Relaxed structures: amorphous Ti41Zr36Ta23 oxide

A learned potential made each cell by melting and quenching, and DFT then relaxed it at 0 K.

A cell of the glass, with its volume free (O68Ta8Ti13Zr11), relaxed in r2SCAN+rVV10:
100
Lattice="10.6421 0 0 0 10.6421 0 0 0 10.6421" pbc="T T T"
Zr 9.479 4.722 -0.001
O 0.628 3.693 0.064
Ti 0.279 8.175 0.206
O 10.309 6.58 0.383
O 4.09 10.402 0.495
Zr 6.11 0.287 0.728
O 2.911 5.319 0.886
O 6.407 2.283 1.008
Ti 2.172 3.634 1.297
O 6.367 6.321 1.294
O 9.809 1.691 1.437
O 10.062 9.608 1.471
Ti 6.557 4.192 1.555
O 8.32 4.397 1.581
O 1.453 8.14 1.737
Zr 2.502 9.915 1.737
Ta 4.487 6.478 1.791
O 4.128 8.321 1.781
O 6.32 9.954 2.415
O 0.763 3.62 2.462
O 1.606 0.875 2.686
O 5.176 4.724 2.709
O 8.367 7.932 2.767
O 4.074 0.421 2.936
O 3.124 3.214 2.918
Ta 10.505 2.125 3.153
Ti 9.384 9.373 3.186
O 3.256 6.16 3.371
O 0.101 5.963 3.562
O 5.583 7.455 3.555
Ta 4.884 9.289 3.581
O 9.29 0.568 3.814
Zr 1.583 7.341 3.805
O 2.953 9.011 3.807
O 7.633 5.467 3.919
O 9.309 3.289 3.962
Ta 3.041 1.576 4.058
Ti 3.865 4.538 4.34
Ta 7.413 7.269 4.29
O 0.066 8.787 4.284
Ti 9.45 5.084 4.396
O 1.223 2.065 4.735
O 4.491 2.728 4.874
O 8.246 9.256 4.93
O 5.561 9.995 5.148
O 7.133 1.893 5.252
O 2.442 4.664 5.408
Ti 8.325 0.571 5.473
O 8.994 6.824 5.484
O 2.958 0.531 5.686
O 5.116 4.945 5.759
O 1.707 7.227 5.797
O 6.471 7.337 5.97
O 10.065 4.702 6.118
O 9.75 1.57 6.187
Zr 9.859 8.575 6.339
Ta 5.934 3.002 6.377
O 4.088 8.344 6.513
Zr 1.196 1.165 6.626
Ti 5.041 6.648 6.774
O 5.025 1.391 6.886
O 7.659 4.281 6.851
Zr 1.25 5.266 6.95
O 0.848 9.748 6.938
Ti 4.775 10.27 6.872
O 8.77 10.25 7.172
O 0.931 3.141 7.268
Zr 8.695 5.942 7.53
O 0.056 6.993 7.537
Zr 2.3 8.347 7.517
Zr 9.198 2.947 7.644
O 7.281 2.032 7.805
O 3.214 6.449 7.847
O 8.342 7.916 7.759
O 6.213 9.846 7.893
O 5.329 3.602 8.127
O 2.398 1.538 8.294
O 5.937 6.39 8.266
O 3.439 9.929 8.35
O 10.015 4.667 8.55
Ta 7.843 9.467 8.753
O 2.068 4.679 8.864
O 10.48 1.693 8.954
Ti 1.408 2.945 9.142
Ta 6.419 2.773 9.449
O 5.179 1.267 9.607
O 8.125 5.977 9.603
O 1.82 7.723 9.615
O 9.785 9.209 9.63
Ti 3.339 0.657 9.666
O 8.325 3.194 9.679
Ti 2.864 6.204 9.693
Ti 6.469 6.64 10.042
O 6.836 8.457 10.097
O 7.864 0.305 10.168
O 6.029 4.441 10.419
O 4.465 6.763 10.382
Zr 10.056 0.463 10.559
O 2.745 2.41 10.612
O 1.529 10.521 10.605

A cell of the glass, with its volume free (O65Ta6Ti13Zr12), relaxed in r2SCAN+rVV10:
96
Lattice="10.6407 0 0 0 10.6407 0 0 0 10.6407" pbc="T T T"
Zr 6.103 7.626 0.103
Ti 4.887 1.019 0.349
O 2.395 4.655 0.26
O 3.588 7.3 0.545
O 7.505 9.1 0.552
O 6.765 5.809 1.053
O 1.014 6.554 1.129
O 1.528 2.04 1.187
O 7.715 2.824 1.231
O 3.766 10.325 1.201
O 9.983 0.498 1.408
O 9.728 4.84 1.365
O 4.538 2.488 1.455
O 6.184 0.425 1.598
Ti 7.908 4.663 1.744
Ta 8.814 9.597 1.743
Zr 2.866 3.517 1.856
O 9.639 7.989 1.874
Ta 2.627 6.676 2.142
O 5.77 7.914 2.182
O 4.019 5.364 2.371
Zr 10.278 6.32 2.85
Zr 4.884 9.733 2.843
Zr 1.01 0.962 2.86
Zr 6.375 2.129 2.854
O 3.238 8.364 2.901
O 6.37 4.125 3.027
O 1.538 4.829 2.988
O 8.159 5.803 3.22
Zr 5.896 6.114 3.242
O 8.149 9.743 3.491
O 2.36 2.546 3.65
O 1.315 7.262 3.631
O 0.269 9.803 3.563
O 5.085 0.942 3.882
O 7.961 1.876 3.946
O 2.698 10.639 3.878
O 10.504 2.182 4.02
Ti 1.924 8.944 4.314
O 10.189 4.988 4.513
Ta 0.98 3.743 4.646
O 5.313 8.894 4.609
O 9.454 7.403 4.727
O 4.412 5.936 4.864
Zr 9.445 9.33 5.04
O 6.724 6.685 5.078
Ti 3.737 1.368 5.169
Ti 8.966 2.427 5.326
Ti 8.355 5.803 5.321
O 4.444 3.059 5.441
O 8.054 3.972 5.6
O 3.013 8.235 5.647
Ti 4.929 7.665 5.776
O 2.132 4.462 5.951
O 0.91 9.581 5.981
O 2.017 1.66 6.075
O 8.853 0.748 6.224
O 10.578 3.206 6.356
Ta 4.134 4.679 6.366
O 4.342 0.424 6.543
O 8.655 8.9 6.904
O 5.858 5.014 7.05
O 8.419 6.136 7.179
Ti 1.613 0.334 7.275
O 3.441 6.464 7.284
Ti 2.056 7.88 7.312
O 5.444 8.478 7.257
O 0.309 7.391 7.352
Zr 1.393 3.461 7.856
O 2.685 9.591 7.979
Ti 5.083 10.116 8.032
Ta 8.674 10.526 8.014
O 6.787 0.078 8.135
O 10.611 0.371 8.085
O 3.466 4.015 8.107
Ta 9.325 7.466 8.382
Ti 6.867 5.565 8.465
O 1.849 1.682 8.704
O 1.299 5.255 8.736
O 7.457 7.214 9.181
O 2.238 7.58 9.174
O 7.739 4.21 9.285
O 9.323 9.165 9.265
O 4.078 0.425 9.427
Zr 3.285 5.837 9.362
O 8.826 1.233 9.548
O 5.327 5.936 9.498
O 5.041 8.892 9.646
O 0.078 3.329 9.74
O 9.893 6.323 9.74
O 6.023 2.027 9.852
Ti 7.641 2.574 10.051
Zr 0.32 1.215 10.159
Zr 2.99 9.267 10.164
Ti 0.388 5.07 10.42
O 1.3 10.177 10.525

A cell of the glass, with its volume free (O68Ta8Ti13Zr11), relaxed in r2SCAN+rVV10:
100
Lattice="10.7457 0 0 0 10.7457 0 0 0 10.7457" pbc="T T T"
O 4.4 9.734 0.094
O 4.291 3.566 0.16
Zr 2.987 5.394 0.202
O 9.627 7.343 0.391
O 6.628 2.079 0.623
O 6.659 8.558 0.57
Zr 6.12 0.099 0.703
O 4.868 6.442 0.822
O 1.825 0.976 1.125
O 9.71 4.526 1.066
Zr 7.849 3.695 1.194
Ta 8.135 7.655 1.42
O 1.065 6.157 1.493
O 1.524 8.994 1.492
Ta 3.035 10.211 1.549
O 4.381 0.999 1.558
O 7.609 5.842 1.616
O 0.656 3.014 2.035
O 6.161 4.12 2.175
O 3.322 4.812 2.172
Zr 4.468 2.972 2.269
O 9.069 9.072 2.352
O 4.307 9.064 2.486
O 8.663 2.396 2.605
Ti 0.042 4.894 2.585
Ti 0.805 7.727 2.601
O 6.466 10.45 2.792
Ti 1.584 1.684 3.001
Ti 6.183 5.796 3.068
O 7.022 7.575 3.167
O 9.995 6.579 3.265
O 2.514 10.649 3.397
O 2.98 2.551 3.567
O 4.78 6.902 3.721
O 2.201 7.448 3.728
Ti 5.538 8.68 3.71
O 5.767 2.064 3.756
O 1.458 4.82 3.813
Ti 3.222 5.684 3.86
O 4.806 4.541 4.093
O 0.337 9.142 4.129
Ti 9.239 9.304 4.12
Ti 9.438 2.345 4.186
O 0.388 1.609 4.345
O 9.871 4.215 4.286
O 8.912 0.332 4.367
O 7.246 5.13 4.449
Ta 6.918 0.623 4.507
Ti 6.165 3.497 4.949
O 7.153 9.377 4.94
Zr 2.2 9.398 5.046
O 7.808 2.353 5.209
O 4.295 9.036 5.191
Zr 8.957 5.887 5.426
O 9.184 7.997 5.532
Ti 1.004 4.427 5.608
O 2.717 5.458 5.663
O 5.857 0.639 6.025
O 1.925 0.21 6.325
O 5.17 3.276 6.314
O 0.029 5.735 6.26
O 10.612 3.011 6.44
O 4.856 6.467 6.726
O 2.252 3.302 6.767
O 7.491 6.689 6.829
O 2.387 8.248 6.836
Ti 4.486 8.154 6.901
O 8.284 4.416 7.005
Ta 7.936 8.615 6.953
Zr 3.866 4.669 7.215
O 8.281 10.512 7.217
Ta 1.24 1.7 7.26
O 6.095 9.071 7.443
O 10.21 1.139 7.828
Ti 9.168 2.925 7.802
Zr 6.448 0.509 7.978
O 7.594 2.132 8.28
O 5.587 4.256 8.437
Ta 7.161 5.471 8.43
O 8.968 8.481 8.471
O 3.973 8.483 8.665
Ta 1.942 8.136 8.777
O 3.329 5.39 8.928
O 0.838 6.675 8.882
O 1.778 1.743 9.024
O 0.792 9.53 9.083
Zr 9.464 10.433 9.099
O 8.773 5.925 9.161
O 6.151 6.916 9.203
O 5.157 1.318 9.309
O 10.021 3.54 9.255
O 7.412 10.554 9.792
Ti 5.675 2.997 9.856
O 7.251 4.186 10.073
Zr 10.443 5.607 10.157
Ta 4.957 7.831 10.374
O 1.358 4.284 10.465
O 2.878 7.496 10.478
O 9.946 0.986 10.553
Zr 0.659 2.32 10.7

A cell of the glass, with its volume free (O70Ta8Ti13Zr12), relaxed in r2SCAN+rVV10:
103
Lattice="10.8124 0 0 0 10.8124 0 0 0 10.8124" pbc="T T T"
O 7.363 0.485 0.38
Ti 10.648 2.362 0.423
O 0.302 7.879 0.381
O 6.108 4.749 0.606
Ti 4.417 5.072 0.556
Ti 10.569 5.826 0.571
O 4.904 9.958 0.833
Zr 8.91 10.012 0.802
Ti 3.025 10.34 0.931
O 9.863 4.109 1.038
O 5.418 1.947 1.19
O 1.458 5.361 1.163
O 9.969 0.987 1.273
O 7.903 2.88 1.382
Ta 5.025 8.146 1.577
O 3.034 8.5 1.632
O 1.104 2.671 1.74
O 3.507 3.826 1.658
O 1.274 10.244 1.784
O 4.319 6.345 1.959
Ti 7.056 1.407 2.134
O 3.248 0.84 2.248
O 10.055 6.557 2.171
O 6.606 7.269 2.407
Zr 0.957 8.177 2.364
O 9.637 8.919 2.539
Ti 4.357 2.448 2.664
O 7.844 10.557 2.715
Ti 8.944 3.792 2.842
O 7.804 5.139 2.767
Ta 1.876 4.554 2.909
Zr 1.306 1.036 3.039
O 5.201 9.078 3.318
O 5.579 3.553 3.43
Zr 8.474 7.015 3.439
O 5.741 0.988 3.508
O 0.001 4.212 3.454
Zr 5.651 5.564 3.533
O 1.706 6.6 3.473
O 8.135 2.202 3.568
O 2.52 2.799 3.772
O 3.57 5.074 3.927
O 10.236 0.932 4.125
O 0.654 9.426 4.082
Ta 6.398 10.153 4.246
Ta 9.522 9.956 4.267
O 7.898 8.749 4.496
O 8.831 3.992 4.832
O 9.888 6.535 4.896
O 2.062 0.734 4.973
O 7.13 6.192 4.98
O 4.798 6.744 5.142
O 8.081 0.245 5.239
Ta 2.879 6.435 5.223
O 1.532 4.799 5.259
Ta 8.861 2.061 5.418
Ti 10.381 4.898 5.375
O 2.448 8.242 5.597
O 5.483 10.179 5.846
Zr 2.205 2.712 5.929
O 10.651 2.792 5.954
O 10.169 9.582 6.093
Zr 1.541 9.93 6.074
O 4.046 2.797 6.448
O 7.398 2.565 6.469
Ti 6.2 6.526 6.559
O 3.04 5.937 6.999
O 5.775 4.962 7.211
O 9.847 4.889 7.297
O 9.456 1.075 7.402
O 1.492 1.305 7.367
Zr 5.76 2.935 7.467
O 5.473 8.019 7.572
Ti 4.967 9.972 7.569
O 3.197 10.211 7.577
O 1.569 3.782 7.772
Ta 9.507 10.036 7.949
O 7.796 9.395 8.036
O 5.375 0.967 8.079
Zr 10.712 2.678 8.1
O 7.59 6.728 8.099
O 0.798 9.86 8.075
O 10.119 7.898 8.371
Ti 9.449 6.196 8.522
Zr 2.251 5.448 8.72
Ti 2.109 0.448 8.972
O 2.244 7.466 9.087
Ta 6.69 8.09 9.281
O 5.677 9.748 9.346
O 6.457 2.832 9.446
O 0.3 5.653 9.502
Ti 0.873 8.437 9.495
O 9.435 2.932 9.668
O 3.779 4.755 9.719
O 0.891 1.751 9.777
O 9.829 10.198 9.816
O 3.51 0.871 10.164
Zr 5.604 0.881 10.166
O 8.743 5.767 10.222
O 1.92 9.866 10.219
Zr 7.805 3.95 10.552
O 5.427 7.372 10.579
O 7.861 8.537 10.691

A cell of the glass, with its volume free (O67Ta6Ti14Zr12), relaxed in r2SCAN+rVV10:
99
Lattice="10.5956 0 0 0 10.5956 0 0 0 10.5956" pbc="T T T"
O 4.983 1.176 0.068
O 10.217 3.204 0.145
O 5.891 6.256 0.114
O 4.544 8.961 0.23
Ti 1.605 0.348 0.334
O 3.108 4.268 0.561
O 5.626 3.512 0.727
O 7.847 1.433 0.757
Ti 9.589 4.798 0.793
O 3.214 6.895 0.929
Ti 9.549 1.578 1.005
O 7.896 5.439 1.122
O 0.558 5.977 1.068
Zr 3.757 2.487 1.21
Ti 7.606 7.643 1.339
O 6.98 9.293 1.407
O 2.97 0.178 1.527
Ti 2.923 8.563 1.47
O 0.228 0.218 1.555
Zr 5.294 10.357 1.651
Ta 5.997 4.994 1.817
O 9.422 7.554 1.788
O 1.792 2.7 2.054
O 1.362 8.407 2.393
O 6.318 6.89 2.578
O 9.565 2.392 2.698
O 4.703 1.609 2.834
O 9.883 4.709 2.753
O 4.395 4.76 2.818
O 4.225 8.825 2.765
O 7.062 4.123 3.114
O 8.983 10.19 3.136
Ti 0.045 6.501 3.246
Ta 0.76 3.255 3.466
Zr 0.384 9.906 3.472
O 1.468 5.291 3.677
O 5.989 10.179 3.703
Ti 8.35 3.297 4.008
O 0.733 1.28 4.148
Zr 5.475 7.897 4.144
O 7.444 1.742 4.32
O 10.452 8.098 4.346
Ta 7.801 10.394 4.547
Zr 3.395 4.923 4.583
O 3.282 7.144 4.558
Zr 5.239 1.439 4.83
O 2.215 3.158 4.818
O 9.477 6.056 4.823
O 7.426 8.402 4.873
O 10.035 3.421 5.059
O 5.553 6.052 5.081
O 1.912 9.83 5.053
O 5.006 3.407 5.2
Ti 2.956 8.456 5.718
O 7.762 4.108 5.754
O 9.217 10.235 5.797
Zr 1.73 1.225 5.948
Zr 9.109 7.867 5.981
O 4.744 8.801 5.954
O 6.47 0.228 6.101
O 3.777 1.039 6.133
Ti 6.013 4.678 6.168
Ta 9.637 4.786 6.426
O 3.534 5.03 6.619
O 0.774 5.518 6.648
O 0.021 8.67 7.105
O 0.11 1.267 7.296
O 8.632 6.255 7.281
O 2.446 7.591 7.263
Ti 6.073 9.341 7.331
O 7.915 8.96 7.54
O 2.21 2.471 7.603
Ti 2.306 5.609 7.724
O 6.115 5.214 7.824
O 2.271 10.276 7.846
O 9.892 3.613 7.91
Zr 9.266 10.485 8.023
O 5.282 2.554 8.278
Zr 3.854 1.268 8.401
O 5.128 10.31 8.412
O 5.762 7.741 8.487
Ta 1.323 8.738 8.461
O 7.888 1.063 8.621
Ta 0.666 2.621 8.78
O 1.522 4.443 9.075
Zr 7.462 5.888 9.145
O 3.452 6.171 9.158
O 1.113 7.055 9.422
O 10.18 9.106 9.483
O 7.68 3.97 9.583
Zr 6.691 2.282 9.717
O 10.569 1.045 9.799
O 9.573 5.791 9.779
Ti 4.707 7.383 9.878
O 2.445 1.813 10.033
O 8.15 7.688 10.172
O 2 9.277 10.329
Ti 10.07 7.447 10.47
Ti 2.19 5.598 10.584

A cell of the glass, with its volume free (O68Ta8Ti13Zr11), relaxed in r2SCAN+rVV10:
100
Lattice="10.6623 0 0 0 10.6623 0 0 0 10.6623" pbc="T T T"
O 7.319 9.695 0.13
O 6.792 1.59 0.155
Ti 0.979 8.078 0.389
O 7.666 6.662 0.52
O 8.316 3.691 0.621
O 1.446 0.976 0.763
O 9.231 1.047 1.079
O 0.024 4.25 1.154
O 0.201 9.485 1.168
Ti 1.849 4.834 1.635
Ta 7.459 0.375 1.702
O 1.536 6.826 1.66
O 2.353 3.011 1.773
O 5.864 8.051 1.776
O 5.555 0.07 1.953
O 3.035 9.35 2.039
Zr 9.412 2.91 2.224
O 9.563 6.764 2.338
O 3.434 5.237 2.504
Zr 7.452 6.489 2.613
Zr 1.437 10.639 2.641
O 5.196 2.822 2.824
O 7.619 1.969 2.887
Ta 4.692 9.319 2.888
O 7.925 9.648 2.898
O 8.048 4.541 2.987
O 10.528 1.231 3.204
Ti 3.453 2.826 3.225
Ti 0.39 6.929 3.231
O 2.933 1.142 3.427
O 0.976 4.964 3.497
O 5.851 5.34 3.535
Ti 6.536 3.606 3.723
O 0.64 8.797 3.719
O 4.896 7.649 3.915
Ta 3.963 6.069 4.163
O 9.744 3.225 4.271
O 7.941 7.459 4.332
O 2.353 7.1 4.514
O 5.838 10.12 4.477
O 3.399 9.505 4.615
O 3.395 4.01 4.701
Ti 7.579 9.328 4.738
O 10.401 6.457 4.956
O 8.508 0.218 5.06
Ta 9.966 1.392 5.093
O 0.985 0.109 5.157
Ta 0.328 4.47 5.283
Ta 1.733 8.821 5.372
O 6.1 3.492 5.628
O 0.786 2.611 5.896
O 4.486 5.901 6.013
Ti 8.897 6.816 5.988
O 6.31 8.435 6.169
Zr 4.71 9.801 6.248
O 8.815 8.7 6.295
O 8.616 2.413 6.372
O 9.44 4.839 6.394
O 7.242 5.99 6.391
O 3.241 1.994 6.465
Zr 4.192 3.847 6.591
O 1.609 5.019 6.567
O 1.12 7.884 6.836
Ta 1.708 1.07 6.937
O 2.58 10.026 6.908
O 10.284 0.679 7.038
Zr 7.597 4.038 7.1
Ti 5.87 7.001 7.19
O 4.29 8.138 7.512
O 5.158 0.444 7.556
Ti 8.643 1.22 7.834
O 9.464 6.973 7.836
O 5.454 5.039 8.032
Zr 0.861 6.206 8.098
Ti 8.637 8.686 8.189
O 7.639 10.372 8.156
O 6.928 2.395 8.363
O 3.453 3.581 8.525
O 6.981 7.724 8.664
O 1.471 1.329 8.841
O 2.786 6.403 8.849
O 0.048 4.605 8.975
O 7.953 4.643 9.016
Ti 3.67 8.122 9.249
O 9.944 9.407 9.213
O 9.417 1.774 9.306
Zr 5.859 0.369 9.42
Ta 4.214 5.073 9.574
O 2.14 8.848 9.885
O 4.971 9.273 9.91
O 4.209 1.376 10.131
Ti 7.005 3.291 10.091
O 0.039 6.895 10.088
O 4.837 6.855 10.154
Zr 10.533 0.371 10.271
Zr 2.618 2.34 10.294
Zr 9.461 5.212 10.342
O 5.463 4.136 10.646
O 2.64 4.54 10.625
Ti 6.472 8.013 10.658
